Relaxed surfaces of Hf5Sb3In (P63/mcm)

Miller indices refer to the conventional cell with roughly a = 8.6 Å, c = 5.8 Å. A slab's termination, or an adsorbate's site, needn't be the most stable one. Unless it was free, the lattice is the bulk crystal's, which may come from another functional.

A (10-10) slab (20 Hf, 4 In and 12 Sb atoms), relaxed in r2SCAN with the first 12 atoms held:
36
Lattice="5.8152 0 0 0 8.7241 0 0 0 27.9628" pbc="T T F"
Sb 4.361 1.008 12.908
Hf 1.454 1.882 12.908
In 0 4.362 12.908
In 2.908 4.362 12.908
Hf 4.361 6.842 12.908
Sb 1.454 7.717 12.908
Hf 4.361 3.122 15.055
Hf 1.454 5.602 15.055
Hf 0 0 15.426
Hf 2.908 0 15.426
Sb 1.454 2.685 15.813
Sb 4.361 6.039 15.813
Sb 4.361 1.769 7.606
Sb 1.454 6.955 7.606
Hf 1.454 1.115 7.739
Hf 4.361 7.609 7.739
Hf 0 4.362 8.136
Hf 2.908 4.362 8.136
Sb 1.454 2.661 10.095
Sb 4.361 6.063 10.095
Hf 0 0 10.397
Hf 2.908 0 10.397
Hf 4.361 3.034 10.68
Hf 1.454 5.69 10.68
Sb 4.361 1.656 17.499
Sb 1.454 7.068 17.499
Hf 0 4.362 17.876
Hf 2.908 4.362 17.876
Hf 1.454 1.12 18.373
Hf 4.361 7.604 18.373
Hf 4.361 2.477 20.156
Hf 1.454 6.247 20.156
Sb 1.454 3.217 20.414
Sb 4.361 5.507 20.414
In 0 0 20.992
In 2.908 0 20.992

A (11-20) slab (30 Hf, 6 In and 18 Sb atoms), relaxed in r2SCAN:
54
Lattice="5.8152 0 0 0 15.1106 0 0 0 27.4881" pbc="T T F"
Sb 4.361 4.333 7.785
Sb 4.361 10.777 7.785
Hf 1.454 0 7.908
Sb 4.361 0 8.128
Hf 1.454 4.927 8.316
Hf 1.454 10.184 8.316
In 0.051 7.555 8.789
In 2.857 7.555 8.789
Hf 0.034 2.407 9.555
Hf 2.874 2.407 9.555
Hf 0.034 12.704 9.555
Hf 2.874 12.704 9.555
Hf 4.361 5.628 10.512
Hf 4.361 9.482 10.512
Sb 1.454 0 10.709
Sb 1.454 4.69 11.105
Sb 1.454 10.421 11.105
Hf 4.361 0 11.208
Hf 1.454 7.555 11.747
Sb 4.361 3.056 12.029
Sb 4.361 12.055 12.029
Hf 1.454 2.255 12.659
Sb 4.361 7.555 12.725
Hf 1.454 12.856 12.659
In 0 0 13.744
In 2.908 0 13.744
Hf 0 5.129 13.744
Hf 2.908 5.129 13.744
Hf 0 9.981 13.744
Hf 2.908 9.981 13.744
Hf 4.361 2.255 14.829
Sb 1.454 7.555 14.763
Hf 4.361 12.856 14.829
Sb 1.454 3.056 15.459
Sb 1.454 12.055 15.459
Hf 4.361 7.555 15.741
Hf 1.454 0 16.28
Sb 4.361 4.69 16.383
Sb 4.361 10.421 16.383
Sb 4.361 0 16.779
Hf 1.454 5.628 16.976
Hf 1.454 9.482 16.976
Hf 2.941 2.407 17.933
Hf 5.782 2.407 17.933
Hf 2.941 12.704 17.933
Hf 5.782 12.704 17.933
In 2.958 7.555 18.699
In 5.764 7.555 18.699
Hf 4.361 4.927 19.172
Hf 4.361 10.184 19.172
Sb 1.454 0 19.36
Hf 4.361 0 19.58
Sb 1.454 4.333 19.704
Sb 1.454 10.777 19.704

A (21-30) slab (40 Hf, 8 In and 24 Sb atoms), relaxed in r2SCAN with the first 31 atoms held:
72
Lattice="5.8152 0 0 0 23.0819 0 0 0 27.9408" pbc="T T F"
Hf 4.361 18.83 11.588
Hf 0 11.541 11.728
Hf 2.908 11.541 11.728
Sb 1.454 19.657 11.874
Hf 1.454 3.523 12.008
Hf 4.361 14.612 12.399
Sb 4.361 21.561 12.534
Hf 0 6.595 12.68
Hf 2.908 6.595 12.68
Hf 1.454 22.387 12.82
Sb 1.454 13.951 12.972
Sb 1.454 9.258 13.193
Hf 1.454 16.956 13.211
In 0 1.649 13.632
In 2.908 1.649 13.632
Hf 4.361 9.424 14.052
Sb 4.361 17.121 14.07
Sb 4.361 12.428 14.291
Hf 4.361 3.992 14.443
Hf 0 19.784 14.583
Hf 2.908 19.784 14.583
Sb 1.454 4.818 14.73
Hf 1.454 11.767 14.864
Hf 4.361 22.856 15.255
Sb 4.361 6.722 15.389
Hf 0 14.838 15.535
Hf 2.908 14.838 15.535
Hf 1.454 7.549 15.675
Sb 1.454 22.195 15.828
Sb 1.454 17.502 16.049
Hf 1.454 2.117 16.067
Hf 1.454 0.616 7.789
Sb 4.361 0.574 8.068
Sb 4.361 19.278 8.585
Hf 0.025 3.189 9.129
Hf 2.882 3.189 9.129
Hf 1.454 18.801 9.22
Sb 1.454 5.811 9.492
Sb 4.361 13.173 9.694
Hf 4.361 6.373 9.811
Hf 0.021 21.526 9.911
Hf 2.887 21.526 9.911
Hf 1.454 13.812 10.175
In 0.018 16.429 10.388
In 2.889 16.429 10.388
Sb 1.454 1.008 10.51
Hf 1.454 8.478 10.513
Sb 4.361 9.105 10.693
Hf 4.361 1.139 11.119
Sb 4.361 4.158 11.532
Sb 4.361 2.218 16.767
In 2.924 9.905 16.889
In 5.798 9.905 16.889
Hf 4.361 17.763 16.975
Hf 4.361 12.499 17.098
Sb 4.361 20.658 17.078
Hf 2.933 4.789 17.348
Hf 5.79 4.789 17.348
Sb 1.454 13.061 17.566
Hf 1.454 19.839 17.707
Hf 4.361 7.524 18.056
Hf 2.94 0.02 18.275
Hf 5.783 0.02 18.275
Hf 1.454 15.987 18.345
Sb 4.361 15.241 18.403
Sb 1.454 7.019 18.68
Sb 1.454 2.65 19.131
Hf 4.361 2.702 19.479
Hf 4.361 20.714 19.847
In 2.91 18.097 19.898
In 5.812 18.097 19.898
Sb 1.454 21.346 20.291

A (11-22) slab (50 Hf, 10 In and 30 Sb atoms), relaxed in r2SCAN:
90
Lattice="10.4846 0 0 0 15.1106 0 0 0 25.9792" pbc="T T F"
In 8.619 7.555 7.28
In 3.464 0 7.391
Sb 6.621 0 7.555
Sb 6.126 4.74 7.778
Sb 6.126 10.371 7.778
Hf 1.501 2.027 8.044
Hf 1.501 13.084 8.044
Sb 0.069 4.599 8.188
Hf 0.921 7.555 8.23
Sb 0.069 10.511 8.188
Hf 8.238 2.498 8.287
Hf 3.12 4.924 8.305
Hf 3.12 10.186 8.305
Hf 8.238 12.613 8.287
Sb 10.017 0 8.5
Hf 5.941 7.555 8.468
Hf 4.877 2.271 8.819
Hf 4.877 12.84 8.819
Sb 3.342 7.555 9.748
Hf 8.188 5.466 9.919
Hf 8.188 9.645 9.919
Hf 7.744 0 10.402
Hf 1.987 0 10.517
Hf 10.032 2.483 10.548
Sb 2.63 2.914 10.488
Sb 2.63 12.196 10.488
Hf 10.032 12.628 10.548
In 4.837 0 10.557
Hf 4.815 5.058 10.618
In 10.001 7.555 10.577
Hf 4.815 10.053 10.618
Sb 7.014 2.937 10.87
Sb 7.014 12.174 10.87
Hf 1.489 5.474 11.013
Hf 1.489 9.637 11.013
Sb 6.566 7.555 11.285
Sb 10.088 0 12.283
Hf 4.611 2.153 12.514
Hf 4.611 12.958 12.514
Sb 9.494 4.69 12.622
Sb 9.494 10.421 12.622
Hf 4.062 7.555 12.732
In 6.451 0 12.99
Hf 1.208 2.533 12.99
Hf 6.451 5.027 12.99
In 1.208 7.555 12.99
Hf 6.451 10.084 12.99
Hf 1.208 12.577 12.99
Hf 8.839 7.555 13.247
Sb 3.407 4.69 13.357
Sb 3.407 10.421 13.357
Hf 8.29 2.153 13.466
Hf 8.29 12.958 13.466
Sb 2.813 0 13.696
Sb 6.335 7.555 14.694
Hf 0.927 5.474 14.966
Hf 0.927 9.637 14.966
Sb 5.888 2.937 15.109
Sb 5.888 12.174 15.109
In 8.064 0 15.422
Hf 2.869 2.483 15.431
Hf 8.086 5.058 15.361
In 2.9 7.555 15.402
Hf 8.086 10.053 15.361
Hf 2.869 12.628 15.431
Hf 0.429 0 15.463
Sb 10.271 2.914 15.491
Sb 10.271 12.196 15.491
Hf 5.157 0 15.577
Hf 4.713 5.466 16.06
Hf 4.713 9.645 16.06
Sb 9.559 7.555 16.231
Hf 8.024 2.271 17.16
Hf 8.024 12.84 17.16
Sb 2.884 0 17.479
Hf 6.961 7.555 17.511
Hf 4.664 2.498 17.692
Hf 9.782 4.924 17.674
Hf 1.495 7.555 17.749
Hf 9.782 10.186 17.674
Hf 4.664 12.613 17.692
Sb 2.348 4.599 17.791
Sb 2.348 10.511 17.791
Hf 0.916 2.027 17.936
Hf 0.916 13.084 17.936
Sb 6.775 4.74 18.201
Sb 6.775 10.371 18.201
Sb 6.281 0 18.424
In 9.437 0 18.588
In 4.282 7.555 18.7
